Relaxed structures from a DFT study of a Ge vacancy near the interface of SiO2 on Si0.75Ge0.25(001) strained to Si

They can include metastable forms and reference structures, such as a clean host or a free molecule. Learned potentials proposed many of the starting structures, and made any amorphous part.

A periodic cell (Ge39H12O138Si226, charge +1, net moment 1 μB), relaxed in HSE06:
415
Lattice="10.8886 10.8886 0 -10.8886 10.8886 0 0.5327 0.1803 30.2467" pbc="T T T"
O -8.049 8.202 0.187
O 2.828 8.208 0.182
O -2.552 2.728 0.288
O -2.55 13.609 0.279
Si 1.672 7.11 0.61
Si 3.949 9.329 0.647
Si -6.464 15.021 0.638
Si 4.423 15.022 0.644
Si 1.678 17.996 0.612
Si -6.933 9.328 0.653
Si -9.59 12.173 0.716
Si 1.291 12.171 0.73
Si -3.416 7.399 0.817
Si -1.722 9.128 0.779
Si -3.626 12.463 0.776
Si 7.263 12.464 0.777
Si -3.415 18.275 0.784
Si -1.722 20.008 0.76
Si -1.434 3.796 0.862
Si -1.435 14.678 0.857
Si 2.838 5.432 1.857
Si 2.838 16.322 1.867
Si -2.551 5.535 2.01
Si -5.29 8.235 1.988
Si 0.112 8.212 1.988
Si 5.599 8.215 1.954
Si -8.052 10.934 1.988
Si 2.832 10.929 1.992
Si -2.556 16.421 1.991
Si 0.113 19.103 1.977
Si -2.583 10.87 2.122
Si 8.313 10.863 2.106
Si -5.198 13.666 2.06
Si 5.691 13.664 2.063
Si 0.075 2.622 2.186
Si 0.061 13.508 2.196
Si 1.531 4.082 3.324
Si -6.668 6.796 3.275
Si 4.219 6.792 3.262
Si -6.663 12.308 3.334
Si 4.216 12.306 3.331
Si 1.517 14.97 3.328
Si -3.884 4.157 3.411
Si -1.17 6.828 3.404
Si -9.401 9.561 3.352
Si -4.019 9.595 3.45
Si 1.48 9.561 3.361
Si 6.872 9.563 3.408
Si -3.883 15.047 3.404
Si -1.171 17.706 3.38
Si -1.27 12.192 3.541
Si 9.633 12.186 3.521
Si -7.997 8.192 4.666
Si -2.583 8.205 4.732
Si 2.888 8.178 4.667
Si -7.996 13.657 4.727
Si 2.884 13.659 4.725
Ge -5.341 16.355 4.744
Si -2.568 19.094 4.707
Si -2.564 2.766 4.784
Ge 0.166 5.41 4.772
Ge -5.344 5.461 4.752
Ge 0.131 10.834 4.848
Ge 5.529 10.928 4.784
Ge -5.364 10.976 4.838
Si -2.576 13.672 4.806
Ge 0.154 16.317 4.77
Ge 0.143 21.726 4.838
Ge 1.546 6.862 6.149
Si -6.715 9.528 6.147
Si 4.156 9.524 6.13
Ge -3.915 17.735 6.131
Ge 1.563 17.732 6.129
Si -1.213 4.067 6.183
Ge -3.939 6.851 6.156
Si -1.278 9.507 6.2
Ge -9.357 12.294 6.159
Ge 1.519 12.295 6.159
Ge 6.943 12.309 6.178
Si -6.67 14.983 6.159
Si -1.22 14.967 6.192
Si 4.204 14.979 6.157
Si -1.255 20.381 6.184
Ge -3.957 12.391 6.26
Si -2.578 5.432 7.521
Si -5.34 8.212 7.534
Si 0.105 8.165 7.542
Si 5.591 8.222 7.505
Si -8.016 10.901 7.54
Si 2.855 10.88 7.536
Si 8.312 10.894 7.536
Si 5.555 13.655 7.546
Si 2.885 16.341 7.545
Si -2.573 16.351 7.549
Si 0.155 19.07 7.514
Si 0.132 2.73 7.563
Si 2.878 5.408 7.559
Si -2.599 10.911 7.566
Si 0.126 13.632 7.568
Si -5.33 13.79 7.678
Si 4.127 6.946 8.8
Si 1.51 4.062 8.916
Si -1.246 6.798 8.882
Si -3.971 9.548 8.9
Si 1.476 9.522 8.869
Si 6.94 9.549 8.887
Si -6.689 12.31 8.884
Si -1.275 12.302 8.917
Si 4.193 12.279 8.864
Si 9.64 12.264 8.914
Si 1.529 14.963 8.891
Si 6.957 14.973 8.893
Si -1.188 17.706 8.851
Si 4.211 17.731 8.907
Si 1.506 20.418 8.88
Si -3.962 15.21 9.075
Si -2.6 8.166 10.221
Si -2.624 18.986 10.171
Ge 0.104 5.409 10.271
Si 2.834 8.194 10.316
Ge -5.358 10.93 10.274
Ge 0.097 10.878 10.295
Ge 5.53 10.911 10.255
Si -7.987 13.649 10.288
Si 2.888 13.625 10.266
Si 8.293 13.63 10.29
Si -2.621 13.689 10.326
Ge 0.127 16.299 10.263
Ge 5.581 16.333 10.279
Si 2.854 19.091 10.275
Ge 0.096 21.728 10.275
Ge -4.026 17.448 11.405
Si -1.295 9.476 11.635
Si -1.321 20.314 11.618
Si -1.246 4.061 11.695
Ge -3.916 6.832 11.693
Ge 1.496 6.773 11.695
Si -6.725 9.575 11.67
Si 4.178 9.558 11.665
Ge 1.549 12.244 11.669
Ge -9.363 12.25 11.677
Ge -4.004 12.318 11.72
Ge 6.887 12.298 11.702
Si -1.199 14.937 11.7
Si -6.635 14.993 11.688
Si 4.227 14.956 11.674
Ge 1.522 17.677 11.673
Si 5.535 8.079 12.845
Si 0.127 2.702 13.03
Si 0.035 8.112 13.011
Si -5.343 8.239 12.985
Si -2.662 10.82 12.983
Si 8.216 10.783 12.953
Si 0.168 13.584 13.043
Si -2.608 16.263 13.016
Si 0.034 18.982 12.989
Si -2.564 5.425 13.087
Si 2.907 5.404 13.066
Si -8.04 10.892 13.126
Si 2.864 10.881 13.124
Si 2.921 16.306 13.059
Si -5.376 13.673 13.167
Si 5.524 13.667 13.153
Si 9.592 12.146 14.222
Si -1.274 12.168 14.239
Si 4.256 6.86 14.346
Si 1.423 9.427 14.311
Si 6.866 9.416 14.311
Si 1.407 20.311 14.301
Si 1.535 4.024 14.39
Si -4.017 9.523 14.413
Si 1.566 14.922 14.39
Si -1.298 17.673 14.425
Si 4.261 17.772 14.354
Si -1.259 6.797 14.485
Si 4.175 12.289 14.539
Si -3.922 15.003 14.491
Si 6.963 15.018 14.486
Si -6.73 12.293 14.555
Si 0.007 10.747 15.584
Si 10.883 10.74 15.571
Si 2.808 8.141 15.683
Si -2.514 13.523 15.68
Si 8.364 13.52 15.655
Ge 0.173 16.285 15.743
Si 2.8 19.042 15.682
Ge 0.191 5.399 15.784
Ge -5.129 5.743 15.832
Ge 5.765 5.734 15.827
Si -2.642 8.208 15.794
Si 8.235 8.183 15.765
Ge 5.582 10.842 15.809
Si 2.998 2.955 15.936
Ge -5.318 10.906 15.892
Si 3.017 13.836 15.941
O 1.044 0.869 16.305
O 1.055 11.774 16.306
Si -0.831 3.604 16.937
Si -0.82 14.509 16.946
Si 9.383 9.736 17.047
Si 4.194 4.589 17.061
Si 1.802 6.557 17.096
Si -6.939 9.603 17.085
Si 3.967 9.597 17.065
Si -1.488 9.744 17.073
Si -3.599 12.044 17.132
Si 7.277 12.027 17.08
Si 4.186 15.487 17.064
Si 1.781 17.456 17.07
Si 0.785 2.001 17.435
O 2.292 2.614 17.43
Si 0.796 12.902 17.441
O 2.308 13.504 17.436
Ge -3.965 7.171 17.501
Ge 6.923 7.169 17.499
O 3.014 5.591 17.621
O -2.527 10.901 17.62
O 8.348 10.895 17.596
O 2.981 16.475 17.595
H 3.042 10.558 17.722
H -7.874 10.534 17.771
H -1.282 3.987 18.285
O 6.743 12.902 18.349
O -5.875 14.857 18.317
H -1.267 14.91 18.29
O 4.994 14.892 18.343
O 1.083 7.208 18.398
O -0.912 8.947 18.382
O -4.089 12.905 18.424
O 1.065 18.095 18.378
O -0.939 19.827 18.358
Si -5.562 8.566 18.617
Si 5.329 8.569 18.613
O 0.281 1.246 18.769
O 0.288 12.138 18.768
O -3.355 4.456 19.118
Si -0.27 7.665 19.144
Si -4.582 14.292 19.093
Si 6.298 14.284 19.067
O -3.356 15.36 19.141
Si -0.28 18.56 19.132
O -1.308 6.408 19.174
O -1.312 17.302 19.185
Si -2.884 6.004 19.37
Si -2.887 16.906 19.383
O -4.973 9.863 19.45
O 5.915 9.863 19.45
O -6.14 7.542 19.765
O 4.749 7.542 19.759
Si 0.016 1.264 20.359
Si 0.028 12.148 20.359
O 0.147 8.151 20.625
O -5.069 14.001 20.586
O 5.847 13.963 20.566
O 0.152 19.058 20.604
O -1.556 12.097 20.739
O 9.319 12.093 20.733
O 0.658 2.627 20.901
O 0.693 10.787 20.946
O 0.68 13.507 20.902
O -3.142 6.3 20.956
Si -5.255 10.421 20.95
Si 5.628 10.415 20.952
O -10.2 10.8 20.955
O -6.251 11.686 21.012
O 4.629 11.676 21.016
O -3.143 17.207 20.968
O -7.646 13.865 21.246
O 3.264 13.881 21.229
Si -6.32 7.681 21.374
Si 4.564 7.676 21.369
Si 4.713 13.234 21.448
Si -6.188 13.24 21.459
Si 0.036 9.449 21.582
O -3.852 10.909 21.554
O 7.03 10.902 21.56
Si 0.035 20.342 21.578
O 1.585 4.979 21.654
O 3.044 7.268 21.722
O 1.594 15.867 21.654
O 3.05 18.162 21.731
Si 1.771 3.36 21.803
O -5.955 9.211 21.777
O 4.93 9.204 21.776
O -1.543 9.722 21.83
O 9.343 9.718 21.825
Si 8.585 11.146 21.837
Si -2.299 11.151 21.838
Si 1.792 14.248 21.797
O -5.345 6.699 22.194
O 5.534 6.692 22.193
Si -3.858 6.115 22.403
Si -3.866 17.007 22.411
Si 2.329 6.089 22.564
Si 2.334 16.978 22.566
O -3.909 4.562 22.867
O -3.911 15.451 22.87
O 0.771 9.173 22.982
O -5.68 13.425 22.984
O 5.217 13.424 22.973
O 0.772 20.056 22.974
O 1.511 2.827 23.301
O -2.156 11.831 23.286
O 8.735 11.825 23.285
O 1.545 13.709 23.294
O 3.47 5.269 23.361
O 3.476 16.158 23.363
O -3.146 6.961 23.586
O -3.165 17.852 23.601
O 1.343 6.723 23.665
O 1.343 17.609 23.666
Si -4.692 14.393 23.826
Si 6.202 14.39 23.821
H 1.951 3.239 24.048
H 1.978 14.128 24.042
Si 0.666 8.096 24.175
Si 0.662 18.982 24.169
O -0.86 7.779 24.508
O -0.867 18.667 24.492
Si -2.799 12.104 24.732
Si 8.094 12.102 24.731
O -3.684 13.454 24.662
O 7.21 13.452 24.658
Si 3.921 5.128 24.893
Si -2.296 7.236 24.935
O -5.561 15.238 24.897
O 5.33 15.231 24.895
Si 3.926 16.013 24.895
Si -2.297 18.126 24.939
O -3.703 10.82 25.173
O 7.189 10.819 25.175
O 1.375 8.677 25.485
O 1.364 19.565 25.483
O 2.74 4.232 25.559
O 4.067 6.578 25.57
O 2.745 15.115 25.558
O 4.075 17.461 25.574
O -1.567 12.355 25.747
O 9.325 12.356 25.746
O -2.147 5.84 25.757
O -2.137 16.73 25.759
O -2.946 8.378 25.891
O 7.95 8.38 25.901
O -5.454 8.846 25.978
O 5.438 8.844 25.975
H -8.042 10.626 26.108
H 2.841 10.635 26.126
Si -4.008 9.571 26.164
Si 6.883 9.571 26.167
O 0.762 2.709 26.409
O 0.766 13.589 26.406
Si -6.348 7.672 26.666
Si 4.541 7.672 26.663
Si -8.744 9.462 26.656
Si 2.145 9.462 26.665
Si -0.733 2.256 26.874
Si 2.038 3.588 26.86
Si -0.731 13.141 26.873
Si 2.038 14.473 26.858
O -1.529 3.632 27.223
Si -1.909 5.213 27.228
O -1.521 14.52 27.224
Si -1.905 16.099 27.23
O -7.659 8.403 27.275
O 3.236 8.407 27.28
O -7.758 13.535 27.583
O 3.129 13.537 27.589
O -3.963 10.198 27.666
O 6.921 10.199 27.669
O -5.575 15.055 27.668
O 5.312 15.062 27.671
O 1.632 4.793 27.845
O 5.392 6.848 27.78
O -5.498 6.853 27.788
O 1.082 9.963 27.783
O 1.626 15.681 27.836
O 1.09 20.865 27.776
O -0.695 6.046 27.935
O -0.697 16.934 27.947
O -5.515 12.354 28.007
O 5.376 12.362 28.003
O -3.276 5.402 28.064
O -0.545 12.085 28.097
O 10.344 12.09 28.098
O -3.276 16.282 28.058
Si -6.311 13.734 28.263
Si 4.578 13.739 28.265
Si -4.856 16.355 28.336
Si 6.032 16.361 28.343
Si -4.723 11.139 28.739
Si 6.162 11.146 28.738
Si 0.585 5.553 28.802
Si 0.138 10.787 28.802
Si 11.028 10.79 28.797
Si 0.588 16.439 28.805
O -0.957 9.773 29.449
O 9.934 9.768 29.432
O 1.392 6.75 29.531
O 1.402 17.632 29.531
H -3.175 7.333 29.634
O -5.763 10.215 29.569
O 5.116 10.227 29.568
H -3.162 18.21 29.599
O -3.655 11.841 29.72
O 7.232 11.848 29.718
O -6.474 14.047 29.847
O 4.416 14.048 29.849
O 0.024 4.499 29.879
O 0.034 15.379 29.881
O -5.101 16.272 29.945
H 2.387 2.411 29.997
H 2.389 13.31 30.028
O 5.787 16.272 29.951
O -9.918 11.264 30.097
O 0.977 11.267 30.093

A periodic cell (Ge39H12O138Si226), relaxed in HSE06:
415
Lattice="10.8886 10.8886 0 -10.8886 10.8886 0 0.5327 0.1803 30.2467" pbc="T T T"
O -8.041 8.175 0.17
O 2.815 8.206 0.172
O -2.58 2.736 0.267
O -2.544 13.589 0.272
Si 1.662 7.105 0.604
Si -6.934 9.306 0.649
Si 3.941 9.323 0.64
Si -6.476 15.011 0.633
Si 1.681 17.982 0.613
Si -9.6 12.154 0.716
Si 1.293 12.162 0.724
Si 4.423 15.018 0.658
Si -3.426 7.373 0.818
Si -1.735 9.106 0.774
Si -3.627 12.449 0.768
Si 7.252 12.464 0.776
Si -1.429 14.662 0.848
Si -3.417 18.27 0.772
Si -1.724 20.003 0.755
Si -1.455 3.789 0.858
Si 2.825 5.423 1.843
Si 5.593 8.208 1.937
Si 2.834 16.312 1.883
Si -2.56 5.52 2.025
Si -5.298 8.209 1.989
Si 0.1 8.199 1.987
Si -8.061 10.907 1.977
Si 2.83 10.922 1.991
Si -5.204 13.649 2.043
Si -2.554 16.41 1.969
Si 0.116 19.096 1.967
Si -2.591 10.85 2.114
Si 8.31 10.865 2.094
Si 5.686 13.655 2.079
Si 0.049 2.605 2.171
Si 0.069 13.5 2.191
Si 4.211 6.784 3.243
Si 1.503 4.07 3.295
Si -6.68 6.786 3.3
Si -6.669 12.279 3.306
Si 4.212 12.292 3.345
Si 1.515 14.957 3.341
Si -3.885 4.139 3.436
Si -1.174 6.811 3.411
Si -9.408 9.546 3.359
Si -4.021 9.562 3.442
Si 1.474 9.551 3.353
Si 6.864 9.567 3.385
Si -3.886 15.035 3.378
Si -1.166 17.695 3.358
Si -1.264 12.172 3.522
Si 9.622 12.175 3.529
Si 2.88 8.169 4.649
Si -8.02 8.18 4.697
Si -2.577 8.195 4.745
Si -8.027 13.627 4.666
Si 2.876 13.642 4.742
Ge -5.347 16.341 4.714
Si -2.561 19.099 4.66
Si -2.563 2.745 4.817
Ge 0.169 5.401 4.773
Ge 0.13 10.824 4.846
Ge -5.379 10.935 4.807
Ge 5.524 10.905 4.793
Si -2.576 13.65 4.768
Ge 0.14 16.308 4.769
Ge 5.541 16.339 4.771
Ge 0.133 21.712 4.845
Ge 1.567 6.835 6.138
Si 4.161 9.487 6.13
Si -6.716 14.947 6.075
Ge -3.913 17.758 6.065
Si -1.196 4.056 6.202
Ge -3.936 6.842 6.171
Si -6.728 9.525 6.165
Si -1.26 9.495 6.216
Ge -9.36 12.286 6.151
Ge -3.95 12.333 6.189
Ge 1.51 12.274 6.179
Ge 6.938 12.276 6.205
Si -1.244 14.951 6.174
Si 4.195 14.966 6.174
Ge 1.523 17.72 6.16
Si -1.274 20.365 6.183
Si -2.564 5.427 7.534
Si 2.927 5.42 7.511
Si -5.341 8.209 7.544
Si 0.141 8.151 7.539
Si 5.567 8.157 7.484
Si 2.862 10.85 7.536
Si -5.365 13.709 7.524
Si -2.629 16.34 7.484
Si 0.163 2.724 7.588
Si 8.303 10.85 7.572
Si -8.038 10.902 7.56
Si -2.596 10.911 7.558
Si 0.103 13.629 7.564
Si 5.552 13.64 7.562
Si 2.869 16.331 7.559
Si 0.088 19.045 7.554
Si 4.523 6.538 8.84
Si 1.58 4.083 8.903
Si -1.218 6.795 8.886
Si 1.562 9.439 8.894
Si 6.907 9.472 8.896
Si -3.965 9.551 8.902
Si 9.649 12.249 8.918
Si -6.686 12.33 8.876
Si -1.329 12.345 8.928
Si 4.188 12.257 8.873
Si 1.503 14.956 8.9
Si 6.964 14.965 8.899
Si -4.247 15.303 8.852
Si -1.292 17.666 8.879
Si 4.203 17.727 8.913
Si 1.476 20.405 8.886
Si 3.029 8.024 10.229
Si -2.581 8.17 10.218
Ge 0.153 5.41 10.267
Ge -5.357 10.946 10.268
Ge 0.114 10.866 10.258
Ge 5.53 10.882 10.261
Si 2.876 13.616 10.265
Si 8.308 13.623 10.293
Si -7.819 13.804 10.313
Si -2.774 13.822 10.256
Ge 0.089 16.296 10.264
Ge 5.583 16.331 10.279
Si -2.782 18.852 10.257
Si 2.842 19.091 10.279
Ge 0.104 21.735 10.304
Si 9.512 9.377 11.617
Si -1.274 9.489 11.627
Si -1.216 4.066 11.68
Ge -3.905 6.835 11.684
Ge 1.572 6.781 11.672
Si 4.178 9.512 11.657
Si -6.723 9.584 11.661
Ge 1.526 12.245 11.667
Ge -9.277 12.327 11.655
Ge 6.893 12.285 11.694
Ge -4.012 12.362 11.708
Si -1.286 14.968 11.686
Si 4.22 14.953 11.667
Si -6.349 15.258 11.749
Ge -4.26 17.351 11.714
Ge 1.497 17.677 11.67
Si 0.17 2.723 13.022
Si 0.078 8.117 12.981
Si -5.337 8.245 12.973
Si 5.522 8.175 13.004
Si -2.654 10.85 12.957
Si 8.225 10.789 12.968
Si 0.12 13.602 13.007
Si 2.909 16.308 13.048
Si 0.023 18.989 13.002
Si -2.543 5.427 13.071
Si 2.967 5.454 13.104
Si -8.02 10.919 13.12
Si 2.859 10.869 13.101
Si 5.531 13.667 13.137
Si -2.603 16.284 13.121
Si -5.333 13.716 13.213
Si -1.281 12.185 14.245
Si 9.626 12.16 14.204
Si 1.425 9.434 14.321
Si 4.26 17.776 14.338
Si 1.414 20.334 14.285
Si 1.583 4.041 14.386
Si -4.004 9.54 14.39
Si 6.883 9.483 14.397
Si 1.539 14.926 14.368
Si -1.229 6.806 14.457
Si 4.233 6.924 14.451
Si 4.178 12.289 14.519
Si 6.977 15.019 14.465
Si -1.277 17.688 14.48
Si -6.715 12.32 14.559
Si -3.883 14.995 14.583
Si 0.004 10.76 15.578
Si 10.898 10.755 15.571
Si 8.384 13.528 15.639
Si -2.483 13.514 15.743
Si 2.803 19.052 15.667
Ge 0.226 5.42 15.768
Ge -5.12 5.746 15.809
Si -2.622 8.218 15.768
Si 2.782 8.194 15.767
Si 8.251 8.203 15.808
Ge 0.19 16.287 15.768
Ge 5.773 5.751 15.868
Ge -5.297 10.921 15.882
Ge 5.581 10.897 15.86
Si 3.012 13.841 15.905
Si 3.016 2.969 15.952
O 1.055 0.885 16.31
O 1.062 11.772 16.308
Si -0.816 3.629 16.914
Si -0.785 14.511 16.988
Si 4.194 15.488 17.035
Si 4.204 4.598 17.09
Si 1.807 6.566 17.134
Si -6.929 9.615 17.062
Si -1.478 9.742 17.073
Si 3.97 9.65 17.121
Si 9.405 9.755 17.063
Si 7.302 12.053 17.095
Si 1.799 17.462 17.071
Si -3.583 12.032 17.161
Si 0.789 2.021 17.433
O 2.298 2.63 17.443
Si 0.828 12.898 17.448
O 2.339 13.499 17.419
Ge -3.959 7.184 17.477
Ge 6.93 7.183 17.526
O 8.369 10.915 17.608
O 3.009 16.488 17.59
O 3.02 5.595 17.65
O -2.528 10.874 17.652
H -7.861 10.546 17.752
H 3.078 10.609 17.826
H -1.282 4.025 18.254
O -5.873 14.851 18.349
H -1.213 14.904 18.342
O 5.003 14.873 18.306
O -0.885 8.941 18.373
O 6.792 12.92 18.379
O 1.083 18.098 18.385
O -0.902 19.854 18.378
O 1.088 7.172 18.458
O -4.085 12.895 18.451
Si -5.56 8.574 18.598
Si 5.344 8.585 18.633
O 0.275 1.266 18.766
O 0.333 12.129 18.782
O -3.363 4.48 19.127
Si -4.568 14.292 19.107
Si 6.301 14.299 19.064
O -3.342 15.363 19.143
Si -0.26 18.57 19.136
O -1.317 6.418 19.189
Si -0.27 7.664 19.163
O -1.302 17.319 19.192
Si -2.895 6.027 19.366
O -4.978 9.871 19.439
Si -2.876 16.912 19.391
O 5.952 9.866 19.48
O -6.135 7.549 19.75
O 4.755 7.56 19.779
Si 0.021 1.277 20.355
Si 0.033 12.146 20.364
O 0.131 8.159 20.647
O -5.044 14.009 20.608
O 5.824 13.989 20.559
O 0.17 19.058 20.614
O -1.557 12.086 20.723
O 9.327 12.112 20.744
O 0.674 2.636 20.899
Si -5.259 10.426 20.939
O -10.197 10.809 20.947
O 0.658 13.512 20.92
O -3.156 6.327 20.953
Si 5.642 10.428 20.97
O 0.695 10.792 20.973
O -6.246 11.697 21.011
O 4.634 11.684 21.014
O -3.13 17.196 20.981
O -7.63 13.881 21.249
O 3.246 13.873 21.224
Si -6.325 7.687 21.358
Si 4.576 7.692 21.387
Si 4.703 13.243 21.44
O -3.853 10.903 21.546
Si -6.175 13.248 21.465
O 1.597 4.991 21.647
Si 0.033 9.455 21.605
O 7.034 10.932 21.589
Si 0.039 20.352 21.571
O 3.055 7.285 21.743
O 1.59 15.869 21.655
O 3.045 18.163 21.714
Si 1.784 3.372 21.799
O -5.966 9.218 21.764
O 4.943 9.219 21.8
O 9.344 9.725 21.806
Si -2.304 11.159 21.835
Si 8.595 11.157 21.842
Si 1.781 14.25 21.802
O -1.544 9.733 21.861
O -5.358 6.707 22.191
O 5.546 6.703 22.206
Si -3.87 6.126 22.397
Si -3.857 17.009 22.421
Si 2.337 6.096 22.566
Si 2.332 16.985 22.559
O -3.915 4.569 22.855
O -3.91 15.457 22.892
O 0.772 9.173 23.002
O -5.677 13.424 22.995
O 5.204 13.437 22.967
O 0.765 20.076 22.976
O 1.518 2.842 23.297
O 8.762 11.817 23.298
O -2.175 11.863 23.273
O 1.543 13.716 23.303
O 3.474 5.267 23.361
O 3.472 16.17 23.364
O -3.162 6.965 23.588
O -3.148 17.858 23.605
O 1.347 6.719 23.67
O 1.337 17.621 23.652
Si -4.694 14.395 23.841
Si 6.198 14.396 23.81
H 1.952 3.258 24.046
H 1.984 14.133 24.047
Si 0.663 8.085 24.185
Si 0.667 18.995 24.166
O -0.865 7.758 24.5
O -0.858 18.681 24.512
O 7.208 13.449 24.636
Si -2.804 12.108 24.731
Si 8.091 12.1 24.729
O -3.692 13.457 24.686
Si 3.913 5.129 24.896
Si -2.304 7.23 24.933
O -5.571 15.238 24.908
O 5.333 15.238 24.889
Si 3.924 16.012 24.894
Si -2.289 18.132 24.947
O -3.702 10.815 25.161
O 7.181 10.818 25.167
O 1.359 8.656 25.505
O 2.748 15.099 25.547
O 1.39 19.572 25.469
O 2.726 4.238 25.558
O 4.059 6.581 25.568
O 4.065 17.455 25.586
O -1.566 12.348 25.74
O -2.164 5.832 25.754
O 9.309 12.354 25.757
O -2.131 16.734 25.762
O -2.942 8.378 25.889
O 7.949 8.384 25.905
O -5.453 8.835 25.967
O 5.437 8.839 25.973
H -8.034 10.638 26.119
H 2.828 10.621 26.116
Si -4.01 9.567 26.156
Si 6.878 9.573 26.166
O 0.752 2.707 26.403
O 0.766 13.579 26.403
Si -6.348 7.67 26.669
Si 4.54 7.669 26.664
Si -8.737 9.468 26.656
Si 2.139 9.453 26.673
Si -0.741 2.254 26.879
Si 2.027 3.584 26.858
Si -0.731 13.132 26.871
Si 2.035 14.468 26.852
O -1.536 3.63 27.224
Si -1.918 5.21 27.228
O -1.519 14.514 27.214
Si -1.906 16.093 27.231
O -7.653 8.411 27.277
O 3.238 8.405 27.284
O -7.766 13.528 27.568
O 3.123 13.539 27.594
O -3.969 10.195 27.655
O 6.914 10.206 27.664
O -5.58 15.043 27.662
O 5.302 15.065 27.674
O 1.62 4.782 27.849
O 5.391 6.837 27.773
O -5.497 6.855 27.791
O 1.083 9.961 27.792
O 1.62 15.688 27.811
O 1.079 20.86 27.761
O -0.7 6.046 27.923
O -5.529 12.341 28.004
O 5.368 12.365 27.999
O -0.704 16.927 27.956
O -3.283 5.396 28.065
O -0.55 12.074 28.092
O 10.342 12.088 28.1
O -3.282 16.268 28.05
Si -6.321 13.724 28.258
Si 4.572 13.741 28.273
Si -4.861 16.342 28.333
Si 6.026 16.36 28.351
Si -4.728 11.13 28.736
Si 6.149 11.146 28.737
Si 0.573 5.553 28.801
Si 0.128 10.777 28.808
Si 11.022 10.78 28.791
Si 0.587 16.425 28.802
O -0.967 9.757 29.442
O 9.926 9.759 29.421
O 1.382 6.752 29.519
O 1.403 17.611 29.534
H -3.178 7.303 29.635
O -5.758 10.198 29.567
O 5.098 10.223 29.553
H -3.159 18.212 29.584
O -3.653 11.835 29.704
O 7.214 11.844 29.721
O -6.49 14.04 29.837
O 0.002 4.506 29.877
O 4.415 14.047 29.856
O 0.042 15.345 29.862
O -5.107 16.259 29.938
H 2.378 2.395 29.999
H 2.387 13.283 30.001
O 5.781 16.269 29.957
O -9.917 11.244 30.087
O 0.956 11.26 30.104
